Relaxed surfaces of NaBNH5 (Pbca)

Miller indices refer to the conventional cell with roughly a = 5.6 Å, b = 7.4 Å, c = 14.5 Å. A slab's termination, or an adsorbate's site, needn't be the most stable one. Unless it was free, the lattice is the bulk crystal's, which may come from another functional.

A (001) slab (8 B, 40 H, 8 N and 8 Na atoms), relaxed in r2SCAN+rVV10:
64
Lattice="5.5314 0 0 0 7.2183 0 0 0 28.5715" pbc="T T F"
H 4.207 0.24 7.385
H 4.091 3.849 7.385
H 3.662 1.579 8.103
H 4.635 5.189 8.103
N 3.984 0.635 8.291
N 4.313 4.245 8.291
H 0.699 1.161 8.752
H 2.066 4.77 8.752
B 5.197 0.662 9.236
B 3.101 4.271 9.236
H 2.807 3.121 9.594
Na 0.511 3.277 9.571
H 5.49 6.73 9.594
Na 2.254 6.886 9.571
H 4.907 1.308 10.248
H 3.39 4.917 10.248
H 2.125 1.305 11.27
H 0.641 4.914 11.27
H 5.527 3.118 11.871
Na 3.239 3.28 11.905
H 2.77 6.727 11.871
Na 5.058 6.889 11.905
B 2.452 0.639 12.26
B 0.314 4.248 12.26
H 3.489 1.163 12.725
H 4.808 4.773 12.725
N 1.272 0.539 13.234
N 1.493 4.148 13.234
H 0.971 1.451 13.564
H 1.794 5.06 13.564
H 1.506 0.011 14.07
H 1.26 3.62 14.07
H 4.271 3.598 14.501
H 4.026 7.207 14.501
H 3.737 2.159 15.008
H 4.56 5.768 15.008
N 4.038 3.071 15.337
N 4.259 6.68 15.337
H 0.723 2.446 15.847
H 2.042 6.055 15.847
B 5.217 2.97 16.311
B 3.08 6.579 16.311
Na 0.473 0.33 16.666
H 2.761 0.492 16.7
Na 2.292 3.939 16.666
H 0.004 4.101 16.7
H 4.891 2.304 17.302
H 3.407 5.913 17.302
H 2.142 2.301 18.324
H 0.624 5.91 18.324
Na 3.277 0.332 19
H 0.041 0.488 18.978
Na 5.02 3.941 19
H 2.724 4.097 18.978
B 2.431 2.947 19.336
B 0.335 6.557 19.336
H 3.465 2.448 19.819
H 4.832 6.057 19.819
N 1.218 2.974 20.281
N 1.548 6.583 20.281
H 0.896 2.03 20.468
H 1.869 5.639 20.468
H 1.441 3.369 21.187
H 1.325 6.978 21.187

A (001) slab (16 B, 80 H, 16 N and 16 Na atoms), relaxed in r2SCAN+rVV10 with the first 72 atoms held:
128
Lattice="5.5314 0 0 0 7.2183 0 0 0 42.7212" pbc="T T F"
H 1.006 1.453 13.603
H 1.76 5.062 13.603
H 1.549 0.009 14.087
H 1.217 3.619 14.087
H 4.314 3.6 14.485
H 3.983 7.209 14.485
H 3.772 2.156 14.968
H 4.526 5.765 14.968
N 4.071 3.063 15.312
N 4.226 6.672 15.312
H 0.744 2.413 15.851
H 2.022 6.022 15.851
B 5.238 2.949 16.3
B 3.059 6.559 16.3
Na 0.438 0.291 16.661
H 2.733 0.468 16.692
Na 2.328 3.9 16.661
H 0.033 4.077 16.692
H 4.89 2.287 17.286
H 3.407 5.896 17.286
H 2.124 2.287 18.36
H 0.641 5.896 18.36
Na 3.203 0.291 18.985
H 5.498 0.468 18.954
Na 5.094 3.9 18.985
H 2.799 4.077 18.954
B 2.472 2.949 19.347
B 0.293 6.559 19.347
H 3.51 2.413 19.796
H 4.787 6.022 19.796
N 1.306 3.063 20.334
N 1.46 6.672 20.334
H 1.006 2.156 20.678
H 1.76 5.765 20.678
H 1.549 3.6 21.161
H 1.217 7.209 21.161
H 4.314 0.009 21.56
H 3.983 3.619 21.56
H 3.772 1.453 22.043
H 4.526 5.062 22.043
N 4.071 0.546 22.387
N 4.226 4.155 22.387
H 0.744 1.197 22.926
H 2.022 4.806 22.926
B 5.238 0.66 23.375
B 3.059 4.269 23.375
Na 0.438 3.318 23.736
Na 2.328 6.928 23.736
H 2.733 3.141 23.767
H 0.033 6.75 23.767
H 4.89 1.322 24.361
H 3.407 4.931 24.361
H 2.124 1.322 25.435
H 0.641 4.931 25.435
H 5.498 3.141 26.029
H 2.799 6.75 26.029
Na 3.203 3.318 26.06
Na 5.094 6.928 26.06
B 2.472 0.66 26.421
B 0.293 4.269 26.421
H 3.51 1.197 26.87
H 4.787 4.806 26.87
N 1.306 0.546 27.409
N 1.46 4.155 27.409
H 1.006 1.453 27.753
H 1.76 5.062 27.753
H 1.549 0.009 28.236
H 1.217 3.619 28.236
H 4.314 3.6 28.635
H 3.983 7.209 28.635
H 3.772 2.156 29.118
H 4.526 5.765 29.118
H 4.226 0.243 7.388
H 4.071 3.852 7.388
H 3.671 1.581 8.1
H 4.627 5.19 8.1
N 3.995 0.639 8.292
N 4.302 4.248 8.292
H 0.706 1.175 8.763
H 2.059 4.784 8.763
B 5.204 0.672 9.243
B 3.093 4.282 9.243
H 2.798 3.134 9.605
Na 0.501 3.291 9.581
H 5.499 6.743 9.605
Na 2.265 6.9 9.581
H 4.907 1.321 10.251
H 3.39 4.93 10.251
H 2.117 1.319 11.284
H 0.648 4.928 11.284
H 5.51 3.136 11.874
Na 3.217 3.307 11.919
H 2.787 6.745 11.874
Na 5.08 6.916 11.919
B 2.464 0.654 12.269
B 0.301 4.264 12.269
H 3.504 1.188 12.717
H 4.793 4.797 12.717
N 1.301 0.544 13.26
N 1.465 4.154 13.26
N 4.067 3.065 29.461
N 4.23 6.674 29.461
H 0.739 2.422 30.004
H 2.027 6.031 30.004
B 5.23 2.955 30.453
B 3.067 6.564 30.453
Na 0.451 0.302 30.802
H 2.745 0.473 30.847
Na 2.314 3.911 30.802
H 0.021 4.082 30.847
H 4.883 2.29 31.438
H 3.414 5.899 31.438
H 2.141 2.288 32.47
H 0.624 5.897 32.47
Na 3.266 0.319 33.14
H 0.033 0.475 33.116
Na 5.031 3.928 33.14
H 2.733 4.084 33.116
B 2.438 2.937 33.478
B 0.328 6.546 33.478
H 3.472 2.434 33.958
H 4.825 6.043 33.958
N 1.23 2.971 34.429
N 1.536 6.58 34.429
H 0.905 2.029 34.621
H 1.861 5.638 34.621
H 1.46 3.367 35.333
H 1.306 6.976 35.333
